Relaxed structures: amorphous SiO2/HfO2 with an oxide layer of 50% Rb and 50% Y

Each slab has the added oxide between SiO2 below and HfO2 above. Learned potentials melted, quenched and relaxed it. DFT then relaxed only its middle, for up to 12 steps.

A slab (Hf24O104Rb4Si24Y4), relaxed in r2SCAN:
160
Lattice="10.5 0 0 0 10.5 0 0 0 29" pbc="T T F"
O 4.412 6.795 5.074
O 7.144 5.593 5.176
O 6.762 8.245 5.214
O 9.366 8.758 5.223
O 7.743 0.365 5.408
O 1.712 7.989 5.404
O 1.966 5.513 5.61
Si 6.051 6.814 5.589
O 9.973 4.476 5.657
Si 2.872 6.86 5.795
Si 7.913 9.271 5.803
O 7.751 3.126 5.953
Si 8.308 4.665 5.979
Si 0.274 8.526 6.042
O 5.55 1.588 6.084
Si 7.18 1.645 6.283
Si 0.908 4.649 6.516
O 0.64 10.018 6.534
O 3.124 0.401 6.635
O 1.903 3.441 7.039
Si 4.538 0.977 7.202
O 5.881 6.712 7.201
O 10.245 7.582 7.242
O 8.402 5.485 7.376
O 3.268 7.054 7.373
Si 1.796 0.036 7.505
O 7.734 9.245 7.452
O 4.245 4.676 7.577
O 7.498 1.3 7.861
O 0.429 5.288 7.949
Si 4.544 6.226 7.959
Si 9.655 6.299 8.027
Si 3.195 3.532 8.051
O 5.365 10.351 8.052
O 4.045 2.17 8.16
O 1.057 1.199 8.399
Si 6.973 10.341 8.41
O 2.264 9.379 8.55
O 2.413 3.24 9.51
O 4.717 6.363 9.542
O 9.402 6.782 9.552
Si 1.639 1.802 9.826
O 7.494 10.229 9.882
Rb 8.602 3.522 10.078
Si 2.146 9.361 10.152
O 2.267 0.459 10.527
O 0.821 8.504 10.595
O 3.517 8.718 10.647
Si 10.244 7.288 10.914
O 0.537 2.154 10.991
Si 4.649 6.113 11.175
O 0.52 5.9 11.289
Si 7.145 0.205 11.408
O 7.077 1.794 11.633
O 5.56 4.864 11.554
O 3.094 5.946 11.592
O 5.747 9.944 11.644
Si 4.544 8.915 11.882
O 5.148 7.422 12.017
O 9.205 7.717 12.066
O 4.246 1.653 12.346
O 1.955 3.792 12.341
Si 1.742 5.399 12.256
O 8.368 10.164 12.292
Si 1.072 2.444 12.534
Y 5.669 3.079 12.709
O 3.64 9.578 13.063
Si 8.591 8.796 13.202
Si 3.588 0.685 13.422
O 2.01 1.299 13.363
O 10.435 2.668 13.608
O 1.401 5.948 13.713
O 7.144 8.48 13.834
O 9.653 9.19 14.336
Rb 8.388 1.356 14.515
O 4.443 0.701 14.826
O 6.101 3.158 14.833
Si 0.795 5.931 15.23
Rb 6.581 5.931 15.264
Y 1.298 2.286 15.396
O 9.736 6.263 15.419
Y 5.942 9.291 15.541
O 3.33 3.19 15.655
O 1.156 4.488 15.906
O 1.535 7.257 15.905
O 4.516 7.804 15.961
O 1.942 0.492 16.179
Hf 5.065 2.175 16.183
Y 9.876 8.314 16.293
O 6.622 0.728 16.463
O 7.661 8.414 16.599
Hf 3.117 7.335 17.171
Hf 2.668 4.072 17.43
O 4.133 5.461 17.405
Rb 9.07 4.846 17.82
O 3.479 2.172 17.896
O 0.924 2.454 17.928
O 0.313 9.69 17.892
O 1.57 5.79 17.995
Hf 1.985 0.449 18.102
O 5.874 2.478 18.117
O 3.041 9.161 18.097
O 6.651 6.1 18.219
O 5.758 9.46 18.215
Hf 7.065 0.811 18.482
Hf 7.287 7.982 18.507
O 9.253 7.55 18.588
O 8.628 2.062 18.794
O 8.187 9.781 19.323
Hf 5.129 5.717 19.424
O 3.522 7.113 19.422
O 3.318 4.275 19.537
Hf 10.059 9.098 19.624
Hf 4.53 2.382 19.696
Hf 10.324 2.36 19.654
Hf 4.397 9.291 19.676
O 3.367 0.549 19.785
Hf 1.859 5.869 19.876
O 0.575 0.559 20.087
O 5.875 0.739 20.162
O 5.809 4.026 20.25
O 0.632 4.171 20.192
O 0.878 7.608 20.246
O 5.905 7.65 20.179
O 9.87 2.344 21.84
O 9.869 5.842 21.839
O 9.869 9.343 21.84
O 4.616 2.345 21.864
O 4.615 5.844 21.862
O 4.615 9.344 21.863
O 1.898 2.337 22.049
O 7.143 2.346 22.047
O 1.897 5.839 22.046
O 7.142 5.844 22.048
O 1.898 9.339 22.049
O 7.14 9.345 22.05
Hf 0.784 0.588 22.327
Hf 6.028 0.595 22.345
Hf 0.783 4.088 22.325
Hf 6.028 4.094 22.345
Hf 0.783 7.589 22.325
Hf 6.028 7.593 22.345
Hf 3.363 2.338 23.447
Hf 8.62 2.343 23.427
Hf 3.362 5.838 23.444
Hf 8.62 5.842 23.427
Hf 3.364 9.338 23.446
Hf 8.619 9.343 23.427
O 4.659 0.592 23.819
O 9.911 0.593 23.795
O 4.659 4.092 23.821
O 9.914 4.09 23.795
O 4.659 7.59 23.82
O 9.913 7.593 23.794
O 2.215 0.588 23.867
O 7.472 0.596 23.862
O 2.216 4.088 23.862
O 7.474 4.095 23.863
O 2.215 7.588 23.863
O 7.473 7.593 23.861

A slab (Hf24O104Rb4Si24Y4), relaxed in r2SCAN:
160
Lattice="10.5 0 0 0 10.5 0 0 0 29" pbc="T T F"
O 4.008 6.889 5.255
O 0.987 2.714 5.393
O 1.86 5.415 5.381
O 1.375 8.033 5.439
O 0.278 0.039 5.585
O 5.607 4.732 5.625
O 6.736 7.254 5.64
O 9.162 8.438 5.793
Si 5.41 6.345 5.949
Si 2.464 6.873 5.852
O 5.872 1.86 5.976
Si 0.933 4.253 6.014
O 9.908 4.815 6.12
Si 0.179 8.973 6.092
Si 1.073 1.298 6.245
O 6.916 9.828 6.238
Si 6.163 3.413 6.442
Si 7.649 8.38 6.431
O 2.594 0.757 6.466
O 7.766 3.491 6.461
Si 6.219 0.589 6.973
Si 8.824 4.387 7.261
O 1.383 4.031 7.544
O 5.21 6.527 7.548
O 2.664 7.051 7.472
O 4.829 0.07 7.669
O 0.377 8.959 7.69
O 0.527 1.597 7.774
Si 3.307 0.58 7.921
O 5.564 3.476 7.943
O 8.032 5.595 7.94
O 7.77 8.082 8.041
O 7.292 1.156 8.085
Si 3.836 6.4 8.399
O 3.392 2.081 8.543
Si 0.557 3.048 8.523
O 9.531 3.603 8.501
O 3.46 4.846 8.521
Si 4.21 3.451 8.807
O 2.446 10.055 8.883
Si 8.032 6.83 9.003
Si 1.138 9.117 9.073
Si 7.522 1.325 9.712
O 9.504 6.774 9.651
O 4.279 6.989 9.847
O 1.452 7.654 9.751
O 1.223 3.078 9.988
O 0.16 9.839 10.143
O 8.916 1.985 10.238
O 6.959 7.11 10.193
O 6.01 4.868 10.264
O 6.382 2.232 10.4
O 4.178 3.3 10.435
Si 0.308 6.796 10.572
O 7.432 10.454 10.632
Si 5.585 6.371 10.685
Si 5.645 3.503 11.095
O 0.788 5.374 11.085
Rb 4.333 9.564 11.428
Si 1.17 3.807 11.466
Si 8.891 2.801 11.686
O 8.166 4.198 11.739
Si 0.216 9.426 11.706
O 0 7.742 11.878
Si 7.932 0.114 12.199
O 10.432 2.993 12.188
O 5.247 6.439 12.236
O 9.402 9.988 12.434
O 2.353 3.827 12.521
O 1.598 9.6 12.456
O 8.134 1.676 12.656
O 5.597 3.663 12.686
O 6.81 9.915 13.138
Y 7.237 5.447 13.318
O 7.79 7.483 13.648
Y 3.941 4.864 13.717
Y 1.131 7.918 13.98
Si 7.204 8.79 14.331
O 2.591 6.461 14.445
Rb 0.852 2.24 14.855
O 8.502 4.642 14.939
O 5.675 5.63 14.92
O 5.888 8.476 15.235
O 8.274 9.63 15.243
O 0.988 9.696 15.216
O 10.058 7.327 15.39
Rb 7.412 2.07 15.454
O 3.584 3.964 15.926
Rb 3.704 10.092 16.149
Hf 9.224 5.717 16.317
Hf 9.922 9.294 16.263
Hf 5.849 6.822 16.448
Y 2.386 5.895 16.546
O 0.489 4.792 16.784
O 7.761 6.934 17.098
O 9.789 0.682 17.186
O 4.035 7.172 17.284
O 1.312 7.685 17.293
O 5.388 1.7 17.353
O 5.844 4.764 17.716
Hf 4.169 3.423 17.761
O 6.05 8.491 18.119
O 8.94 4.704 18.201
O 9.535 8.564 18.196
O 2.898 1.726 18.372
O 2.514 4.504 18.427
Hf 0.483 4.515 18.807
Hf 9.349 1.102 19.037
O 7.809 2.449 19
Hf 7.769 8.109 19
Hf 0.807 8.194 19.036
O 2.619 9.175 18.995
Hf 6.163 1.19 19.057
Hf 4.39 8.073 19.09
Hf 7.148 4.563 19.22
O 7.742 10.309 19.261
O 0.102 2.725 19.641
Hf 2.585 0.527 19.747
O 5.356 2.972 19.707
O 0.381 6.352 19.696
O 0.438 10.236 19.728
O 4.811 10.191 19.733
O 5.016 6.436 19.819
O 7.638 6.377 19.82
O 9.078 1.184 21.344
O 9.082 4.686 21.341
O 9.078 8.195 21.341
O 3.828 1.181 21.355
O 3.828 4.68 21.355
O 3.824 8.188 21.356
O 1.11 1.185 21.547
O 6.356 1.182 21.549
O 1.11 4.682 21.543
O 6.356 4.685 21.541
O 1.107 8.187 21.548
O 6.354 8.185 21.542
Hf 5.242 2.933 21.835
Hf 10.495 2.933 21.826
Hf 5.241 6.434 21.836
Hf 10.497 6.434 21.824
Hf 5.239 9.934 21.838
Hf 10.493 9.937 21.829
Hf 2.579 1.182 22.941
Hf 7.833 1.183 22.931
Hf 2.578 4.68 22.939
Hf 7.832 4.685 22.926
Hf 2.577 8.184 22.942
Hf 7.831 8.185 22.927
O 3.876 2.929 23.311
O 9.126 2.936 23.297
O 3.876 6.432 23.311
O 9.129 6.437 23.294
O 3.875 9.933 23.317
O 9.127 9.937 23.304
O 1.431 2.934 23.362
O 6.686 2.937 23.357
O 1.434 6.431 23.357
O 6.688 6.436 23.355
O 1.432 9.935 23.362
O 6.685 9.932 23.36

A slab (Hf24O104Rb4Si24Y4), relaxed in r2SCAN:
160
Lattice="10.5 0 0 0 10.5 0 0 0 29" pbc="T T F"
O 7.545 0.778 5.017
O 10.329 0.141 5.133
O 1.851 8.677 5.245
O 4.796 1.503 5.361
O 2.276 0.732 5.511
O 6.737 3.185 5.529
O 2.401 5.958 5.463
Si 8.825 0.057 5.746
O 4.416 7.71 5.746
O 8.548 8.969 5.74
Si 6.364 1.635 5.774
Si 1.202 10.078 5.838
O 6.147 5.694 5.941
Si 2.773 7.508 5.898
O 2.776 3.269 6.021
Si 3.366 1.736 6.128
Si 2.027 4.667 6.431
O 0.393 4.509 6.477
Si 6.69 4.343 6.641
O 9.346 6.672 6.682
Si 5.548 6.995 6.702
Si 8.456 7.984 7.006
O 8.212 4.478 7.184
O 6.854 7.806 7.215
O 8.913 0.657 7.278
Si 9.656 5.201 7.293
O 6.475 1.238 7.356
O 0.888 9.844 7.429
O 2.497 7.604 7.498
O 3.584 1.217 7.644
O 5.593 3.934 7.784
O 2.55 5.073 7.919
O 4.798 6.534 8.063
Si 7.773 1.135 8.34
O 9.142 8.653 8.311
Si 3.217 6.475 8.409
Si 0.05 9.358 8.731
O 10.115 5.268 8.84
O 7.76 2.65 8.894
Si 6.261 3.331 9.136
Si 3.796 1.505 9.222
O 5.191 2.244 9.614
O 0.834 8.233 9.606
O 7.415 0.292 9.682
O 10.154 0.05 9.768
O 2.568 2.332 9.834
O 3.923 0.078 9.963
O 3.171 6.644 10.016
O 6.679 4.513 10.148
Si 10.346 4.871 10.4
O 1.318 4.36 10.723
Rb 6.964 7.395 10.917
O 9.181 3.93 11.004
Si 0.449 7.687 11.097
Si 7.209 0.833 11.238
Si 2.441 3.257 11.196
O 10.169 6.287 11.164
Si 7.606 3.961 11.424
Si 9.96 10.264 11.378
O 4.258 8.579 11.462
Si 4.328 10.183 11.479
O 7.1 2.404 11.586
Si 3.335 7.23 11.557
O 9.762 8.663 11.631
O 3.843 3.743 11.719
O 5.906 0.048 11.791
O 0.848 0.073 12.047
O 8.596 0.391 11.972
O 1.792 7.627 11.984
O 1.693 2.44 12.382
O 3.378 0.366 12.583
O 7.178 4.895 12.611
O 4.038 6.385 12.681
Si 1.868 0.942 12.971
Y 5.085 4.596 13.336
O 1.469 0.773 14.472
Rb 0.558 5.355 14.452
O 5.868 4.049 15.167
O 2.507 3.61 15.39
Rb 8.281 10.355 15.442
O 9.804 2.328 15.611
Hf 1.282 2.213 16
Rb 3.031 8.982 16.093
Y 8.027 3.432 16.355
Y 4.483 2.935 16.485
O 9.436 5.23 16.522
O 2.921 1.201 16.615
O 6.342 1.624 16.557
O 1.127 7.244 17.961
O 0.918 2.093 18.096
O 4.509 7.096 18.082
O 8.299 2.099 18.22
O 7.456 4.494 18.179
O 4.411 4.582 18.178
O 7.975 7.125 18.161
O 8.153 10.049 18.217
O 4.561 10.123 18.198
O 1.176 4.748 18.29
Hf 9.893 6.054 18.257
O 1.001 10.066 18.265
Hf 6.306 0.853 18.497
O 4.532 2.024 18.466
Hf 2.82 0.815 18.649
Hf 2.768 6.046 18.651
Hf 6.252 6.092 18.652
Hf 9.813 0.811 18.765
Hf 8.03 3.417 19.829
Hf 1.003 3.451 19.821
O 9.826 7.561 19.837
Hf 1.025 8.646 19.768
Hf 8.043 8.623 19.751
Y 4.557 8.663 19.8
Hf 4.535 3.437 19.9
O 2.687 2.312 20.034
O 6.358 2.28 20.005
O 9.691 4.823 20.016
O 2.647 7.449 20.031
O 6.392 7.454 20.082
O 9.842 2.259 20.183
O 6.425 10.069 20.207
O 2.825 4.819 20.302
O 6.18 4.831 20.308
O 9.785 10.047 20.309
O 2.696 10.059 20.265
O 1.024 3.679 21.962
O 4.526 3.679 21.959
O 8.028 3.68 21.957
O 1.018 8.93 21.954
O 4.527 8.929 21.954
O 8.037 8.93 21.954
O 1.025 0.957 22.148
O 4.526 0.954 22.15
O 8.028 0.957 22.145
O 8.025 6.206 22.146
O 1.023 6.205 22.15
O 4.524 6.204 22.151
Hf 2.772 5.089 22.444
Hf 6.276 5.09 22.441
Hf 9.773 5.088 22.442
Hf 2.773 10.343 22.437
Hf 6.278 10.341 22.436
Hf 9.776 10.338 22.439
Hf 1.025 2.423 23.544
Hf 4.526 2.426 23.541
Hf 8.028 2.424 23.539
Hf 1.022 7.677 23.538
Hf 4.525 7.676 23.538
Hf 8.027 7.676 23.537
O 2.775 3.719 23.917
O 6.277 3.718 23.912
O 9.771 3.716 23.915
O 2.771 8.969 23.905
O 6.278 8.969 23.906
O 9.776 8.968 23.917
O 2.775 1.277 23.965
O 6.277 1.277 23.964
O 9.775 1.273 23.967
O 2.774 6.53 23.966
O 6.276 6.528 23.964
O 9.772 6.524 23.966

A slab (Hf24O104Rb4Si24Y4), relaxed in r2SCAN:
160
Lattice="10.5 0 0 0 10.5 0 0 0 29" pbc="T T F"
O 3.939 5.173 5.217
O 6.318 6.711 5.194
O 1.421 1.264 5.448
O 8.316 8.392 5.373
O 9.181 1.003 5.514
O 1.202 4.577 5.513
O 3.978 0.631 5.649
O 0.269 9.429 5.649
O 8.992 4.563 5.711
O 10.44 6.802 5.721
O 5.67 9.144 5.681
O 6.534 1.057 5.873
Si 5.37 5.598 5.886
Si 0.126 0.5 6.032
O 6.305 4.277 6.043
Si 6.825 8.054 5.956
Si 2.709 4.539 6.105
Si 9.786 8.22 6.079
Si 10.389 5.257 6.194
Si 5.329 0.082 6.324
Si 2.78 1.459 6.317
O 3.137 3.019 6.402
Si 7.97 1.132 6.596
Si 7.769 4.099 6.701
Rb 2.68 8.587 6.799
O 8.038 2.604 7.231
O 4.993 6.322 7.287
O 2.613 5.385 7.489
O 0.086 0.824 7.644
O 7.034 8.044 7.585
O 9.595 8.329 7.695
O 8.042 10.459 7.708
O 2.591 0.856 7.818
O 10.423 5.112 7.828
O 5.168 0.045 7.946
O 7.86 4.992 8.051
Si 3.793 6.082 8.33
Si 8.206 8.943 8.273
Si 1.27 0.757 8.745
Si 9.235 4.966 8.92
O 3.53 7.46 9.128
O 4.03 4.788 9.329
O 1.55 9.793 9.398
Si 5.149 0.581 9.493
O 1.753 2.159 9.494
O 4.672 2.145 9.648
O 9.356 3.481 9.57
O 8.356 8.798 9.832
O 10.183 0.924 10.011
O 6.638 0.543 10.112
O 9.324 5.965 10.18
O 4.262 9.933 10.182
Si 4.27 3.563 10.371
Si 9.642 2.296 10.64
Si 4.011 8.336 10.559
Si 1.499 9.678 11.022
Si 1.744 2.183 11.096
O 5.356 4.219 11.335
Si 9.015 8.865 11.309
O 3.022 3.174 11.413
O 5.085 7.58 11.365
O 2.586 8.529 11.4
O 8.282 2.076 11.536
O 0.103 9.052 11.489
Si 7.286 0.772 11.584
O 1.951 0.639 11.687
O 0.368 2.81 11.652
Si 9.011 5.955 11.829
O 7.627 5.15 12.099
O 8.642 7.52 12.091
O 8.245 10.049 12.053
Si 6.162 4.756 12.623
Rb 2.548 5.96 12.689
O 6.272 0.91 12.79
O 10.172 5.441 12.783
O 6.143 3.517 13.651
O 5.505 5.848 13.676
Rb 3.849 1.342 13.753
Rb 6.632 8.443 13.879
Y 7.481 1.984 14.368
O 9.489 2.628 14.518
O 10.412 10.11 14.79
Y 10.085 5.035 15.007
O 9.105 7.004 15.097
Hf 5.655 4.773 15.425
O 1.299 6.733 15.423
Hf 0.169 1.44 15.529
O 4.157 3.579 15.536
O 1.188 3.355 15.607
Hf 10.425 8.297 15.631
O 7.474 0.391 15.849
O 7.35 3.857 15.873
O 2.131 0.956 16.04
Hf 2.711 3.032 16.797
O 4.992 5.939 16.973
Y 2.707 6.976 17.074
O 1.398 8.874 17.159
O 9.669 1.441 17.323
O 9.754 4.867 17.351
O 9.41 8.787 17.355
O 3.945 8.873 17.444
O 4.198 1.532 17.463
Hf 8.024 10.306 17.614
Hf 2.71 10.498 17.739
Y 8.15 3.304 17.777
O 2.798 4.794 17.853
O 6.782 8.932 18.293
O 1.753 2.101 18.377
O 6.156 3.787 18.527
O 7.149 1.378 18.567
Hf 4.617 5.03 18.834
O 1.296 6.867 18.8
Hf 0.145 8.602 18.965
Hf 5.291 1.867 19.072
Hf 0.014 5.362 19.076
Hf 5.086 8.682 19.064
Hf 0.129 1.467 19.194
O 1.367 10.252 19.271
O 4.211 6.897 19.527
O 9.318 10.321 19.52
O 4.229 10.465 19.539
O 9.613 3.339 19.559
O 9.365 6.872 19.582
O 3.962 3.303 19.67
O 0.055 1.613 21.228
O 5.305 1.614 21.23
O 0.055 5.123 21.226
O 5.305 5.119 21.23
O 0.057 8.62 21.227
O 5.306 8.62 21.23
O 2.778 1.623 21.424
O 8.027 1.624 21.424
O 2.778 5.123 21.425
O 8.027 5.123 21.422
O 2.778 8.622 21.423
O 8.029 8.621 21.423
Hf 3.892 3.373 21.717
Hf 9.141 3.374 21.713
Hf 3.893 6.874 21.714
Hf 9.143 6.873 21.711
Hf 3.893 10.373 21.713
Hf 9.143 10.373 21.711
Hf 1.307 1.62 22.813
Hf 6.558 1.62 22.814
Hf 1.306 5.122 22.812
Hf 6.558 5.122 22.815
Hf 1.307 8.621 22.812
Hf 6.559 8.621 22.814
O 0.015 3.374 23.182
O 2.455 3.372 23.24
O 5.265 3.372 23.188
O 7.706 3.374 23.24
O 0.014 6.874 23.184
O 2.455 6.872 23.238
O 5.265 6.876 23.186
O 7.706 6.87 23.238
O 0.014 10.373 23.184
O 2.455 10.372 23.237
O 5.265 10.373 23.186
O 7.706 10.372 23.237

A slab (Hf24O104Rb4Si24Y4), relaxed in r2SCAN:
160
Lattice="10.5 0 0 0 10.5 0 0 0 29" pbc="T T F"
O 1.486 5.811 5.054
O 1.448 0.438 5.348
O 2.027 2.975 5.31
O 0.643 8.482 5.41
O 9.312 0.175 5.729
O 3.98 1.221 5.725
O 10.128 4.132 5.807
Si 1.259 4.335 5.767
O 6.756 0.891 5.891
Si 2.407 1.551 6.044
Si 1.515 7.2 5.963
O 5.111 9.277 5.971
Si 0.287 9.986 5.97
O 3.102 7.544 6.177
Si 5.26 0.381 6.296
Si 8.188 0.898 6.703
Si 4.492 8.036 6.855
O 8.543 2.497 7.029
O 7.865 5.227 6.984
Si 9.067 4.085 7.062
O 5.612 6.841 7.05
O 1.867 4.511 7.27
O 0.76 6.857 7.369
O 0.387 9.993 7.593
O 2.063 1.444 7.674
Si 6.961 6.324 7.849
O 5.217 0.581 7.896
O 8.077 10.421 8.048
Si 0.943 5.465 8.19
O 10.018 4.666 8.313
O 7.754 7.709 8.282
O 4.125 8.691 8.312
Si 0.948 0.635 8.594
Si 7.717 9.148 8.953
Si 4.861 9.972 9.005
O 10.369 1.689 9.265
O 7.176 5.622 9.415
O 1.619 5.631 9.587
O 6.254 9.441 9.57
O 1.602 10.389 9.821
O 2.543 7.966 10.29
O 8.566 8.974 10.286
O 8.728 3.618 10.409
O 4.024 10.251 10.37
Si 9.484 2.19 10.591
Si 2.514 6.372 10.726
Si 2.592 9.497 10.69
O 8.304 1.077 10.834
Si 8.073 5.091 10.769
O 3.938 5.805 10.95
O 9.298 6.052 11.423
Si 8.614 10.102 11.443
Rb 5.794 7.638 11.603
Rb 4.224 3.276 11.728
O 10.194 10.077 11.686
O 10.429 2.209 11.907
O 6.921 4.936 11.908
O 1.503 6.261 11.992
O 2.196 9.573 12.269
Si 0.003 6.379 12.562
O 7.66 9.671 12.668
Si 0.652 9.501 12.818
O 0.075 8.014 13.132
Si 0.61 1.941 13.362
O 1.989 2.723 13.442
Si 6.577 5.233 13.54
O 7.485 1.413 13.817
O 0.574 0.27 13.881
O 5.033 4.891 13.921
O 10.435 5.464 13.859
O 6.929 6.716 13.923
Si 7.171 10.311 14.131
O 7.477 4.073 14.307
O 5.627 10.073 14.475
O 10.252 2.487 14.634
Rb 4.028 7.645 14.61
Si 7.142 2.608 14.867
Y 1.196 4.161 15.113
O 5.596 2.456 15.335
O 8.201 9.863 15.316
Rb 9.059 7.236 15.355
Y 4.213 0.711 15.816
Y 9.73 0.816 15.925
Y 4.457 4.249 15.943
O 2.618 5.611 15.974
O 2.706 9.671 16.009
O 2.877 2.62 16.088
O 8.052 2.325 16.176
O 0.87 4.125 17.543
O 0.829 0.816 17.572
O 6.127 0.6 17.717
O 6.085 4.378 17.66
O 0.94 7.707 17.667
O 6.205 7.7 17.847
O 8.698 0.631 17.943
O 3.452 0.75 17.947
O 3.481 7.668 17.851
O 8.668 7.705 17.948
Hf 2.232 9.37 17.888
O 3.441 4.235 18.031
O 8.591 4.3 17.979
Hf 2.198 6.016 17.967
Hf 2.203 2.478 18.08
Hf 7.461 2.488 18.133
Hf 7.386 6.002 18.35
Hf 7.368 9.43 18.255
Hf 10.106 4.214 19.322
Hf 10.141 7.728 19.34
Hf 4.833 0.7 19.411
Hf 10.14 0.708 19.391
Hf 4.827 4.235 19.449
Hf 4.782 7.719 19.399
O 5.961 2.488 19.502
O 0.717 5.924 19.453
O 0.729 9.498 19.458
O 0.726 2.479 19.56
O 5.996 5.954 19.749
O 6.004 9.466 19.7
O 8.691 2.449 19.786
O 3.454 2.456 19.839
O 3.452 6.006 19.812
O 3.476 9.439 19.766
O 8.696 9.458 19.846
O 8.719 5.995 19.878
O 4.61 0.715 21.51
O 9.856 0.724 21.498
O 4.614 4.217 21.507
O 9.858 4.222 21.501
O 4.614 7.71 21.513
O 9.861 7.719 21.502
O 2.083 0.71 21.694
O 7.329 0.725 21.701
O 2.083 4.209 21.695
O 7.331 4.227 21.706
O 2.087 7.708 21.701
O 7.332 7.721 21.705
Hf 3.199 2.462 21.987
Hf 8.445 2.474 21.986
Hf 3.201 5.958 21.99
Hf 8.447 5.973 21.99
Hf 3.2 9.461 21.992
Hf 8.444 9.474 21.985
Hf 0.609 0.712 23.082
Hf 5.861 0.72 23.095
Hf 0.611 4.21 23.085
Hf 5.86 4.22 23.097
Hf 0.612 7.71 23.086
Hf 5.862 7.717 23.099
O 1.759 2.458 23.508
O 4.566 2.469 23.464
O 7.009 2.471 23.517
O 9.817 2.47 23.458
O 1.756 5.957 23.509
O 4.564 5.961 23.472
O 7.009 5.973 23.523
O 9.815 5.968 23.463
O 1.754 9.46 23.509
O 4.563 9.467 23.471
O 7.006 9.471 23.514
O 9.814 9.473 23.456

A slab (Hf24O104Rb4Si24Y4), relaxed in r2SCAN:
160
Lattice="10.5 0 0 0 10.5 0 0 0 29" pbc="T T F"
O 3.78 10.468 5.017
O 1.109 0.936 5.096
O 9.047 0.356 5.306
O 6.567 9.819 5.276
O 8.426 7.992 5.434
Si 2.573 0.771 5.777
Si 8.095 9.594 5.808
Si 10.237 1.318 5.931
O 10.096 2.97 5.941
O 6.473 6.124 5.933
Si 5.128 10.182 5.941
O 3.135 2.263 6.115
O 8.878 5.301 6.18
Si 7.968 6.648 6.29
O 5.051 3.951 6.46
O 5.435 1.147 6.623
O 4.681 8.892 6.826
Si 4.541 2.48 6.911
Si 9.962 4.317 6.903
Si 5.628 5.337 7.083
O 0.673 5.413 7.183
O 2.347 10.496 7.212
O 8.275 9.634 7.421
O 10.433 0.871 7.485
O 2.32 7.533 7.601
O 4.578 6.407 7.691
Si 3.906 7.888 7.84
O 7.896 7.128 7.859
Si 0.96 6.769 8.076
O 10.276 7.886 8.064
Si 1.273 0.52 8.316
O 9.624 3.639 8.35
O 6.603 4.826 8.282
Si 8.754 8.41 8.373
O 4.354 2.448 8.518
O 1.731 2.081 8.582
Rb 7.104 1.243 9.095
O 4.152 8.522 9.281
Si 2.994 2.685 9.379
O 2.785 4.271 9.532
O 1.237 6.4 9.639
O 1.444 10.279 9.716
Si 6.675 4.587 9.947
O 8.489 8.784 9.921
Si 9.488 3.612 9.967
O 8.303 4.686 10.263
Si 1.674 5.048 10.413
O 6.098 3.235 10.461
O 9.287 2.159 10.594
O 0.334 4.201 10.648
O 6.129 9.574 10.711
O 2.96 1.869 10.775
O 6.064 5.826 10.837
Si 4.61 8.953 10.754
Si 2.254 0.411 11.062
Si 7.582 9.027 11.287
O 3.546 9.982 11.323
O 4.582 7.708 11.75
O 2.299 5.278 11.869
Si 5.825 6.738 12.142
O 1.214 0.326 12.222
O 7.217 7.694 12.169
O 8.326 9.973 12.34
Y 9.817 1.279 12.531
Rb 8.417 5.027 13.048
Rb 1.536 8.212 13.037
Rb 5.359 2.857 13.07
O 1.016 3.12 13.326
Si 1.735 4.599 13.264
O 5.591 6.152 13.591
O 8.365 2.178 13.793
O 0.68 5.706 13.783
O 3.298 1.272 14.16
O 3.015 4.248 14.208
O 3.827 8.956 14.447
Y 8.107 9.122 14.679
O 10.099 9.74 14.743
Si 3.676 10.445 15.041
Hf 2.109 2.613 15.103
O 8.898 7.119 15.276
O 0.354 1.63 15.427
O 9.241 4.238 15.427
Y 4.64 7.193 15.426
O 5.171 0.359 15.554
Hf 8.99 2.34 15.605
Hf 10.442 5.867 15.683
O 6.54 7.98 15.893
O 7.697 0.572 16.01
O 2.435 0.005 16.116
O 1.441 7.322 16.154
O 1.35 4.261 16.256
O 6.25 2.706 16.369
Hf 0.528 10.167 16.417
Si 6.238 1.024 16.541
Hf 7.83 7.227 17.247
O 3.296 2.592 17.387
O 6.814 5.273 17.363
O 3.722 5.859 17.405
O 4.035 8.652 17.358
O 8.947 8.937 17.352
O 9.455 5.966 17.518
O 8.356 2.863 17.632
Si 6.92 3.659 17.567
O 10.352 0.879 17.873
Hf 2.367 7.597 17.883
Hf 2.336 4.318 17.976
O 5.756 0.673 18.077
O 1.034 9.067 18.327
O 6.342 7.729 18.736
O 1.467 6.058 18.842
O 6 3.46 18.886
O 0.634 3.626 18.932
Hf 4.411 2.126 19.034
Y 5.195 5.753 19.122
Hf 4.901 9.161 19.057
Hf 9.731 9.309 19.144
Hf 9.643 2.266 19.161
Hf 10.098 5.519 19.308
O 3.727 0.366 19.692
O 3.549 3.947 19.667
O 9.075 7.426 19.662
O 3.694 7.592 19.674
O 8.751 0.473 19.772
O 8.747 4.054 19.779
O 10.051 2.213 21.348
O 10.054 5.71 21.346
O 10.053 9.211 21.348
O 4.804 2.214 21.354
O 4.803 5.715 21.355
O 4.807 9.21 21.353
O 7.524 2.215 21.542
O 2.277 5.717 21.549
O 7.526 5.717 21.541
O 7.528 9.214 21.542
O 2.279 2.216 21.55
O 2.276 9.218 21.55
Hf 3.392 0.466 21.841
Hf 8.641 0.466 21.83
Hf 3.393 3.968 21.839
Hf 8.641 3.965 21.828
Hf 3.39 7.468 21.84
Hf 8.643 7.465 21.829
Hf 0.805 2.215 22.934
Hf 6.058 2.213 22.936
Hf 0.804 5.713 22.935
Hf 6.06 5.715 22.936
Hf 0.803 9.214 22.936
Hf 6.06 9.212 22.936
O 4.766 0.464 23.311
O 10.012 0.465 23.303
O 4.765 3.968 23.311
O 10.011 3.966 23.302
O 4.764 7.47 23.31
O 10.011 7.465 23.303
O 1.952 0.466 23.365
O 7.207 0.464 23.358
O 1.953 3.966 23.363
O 7.205 3.966 23.355
O 1.95 7.466 23.363
O 7.208 7.464 23.359
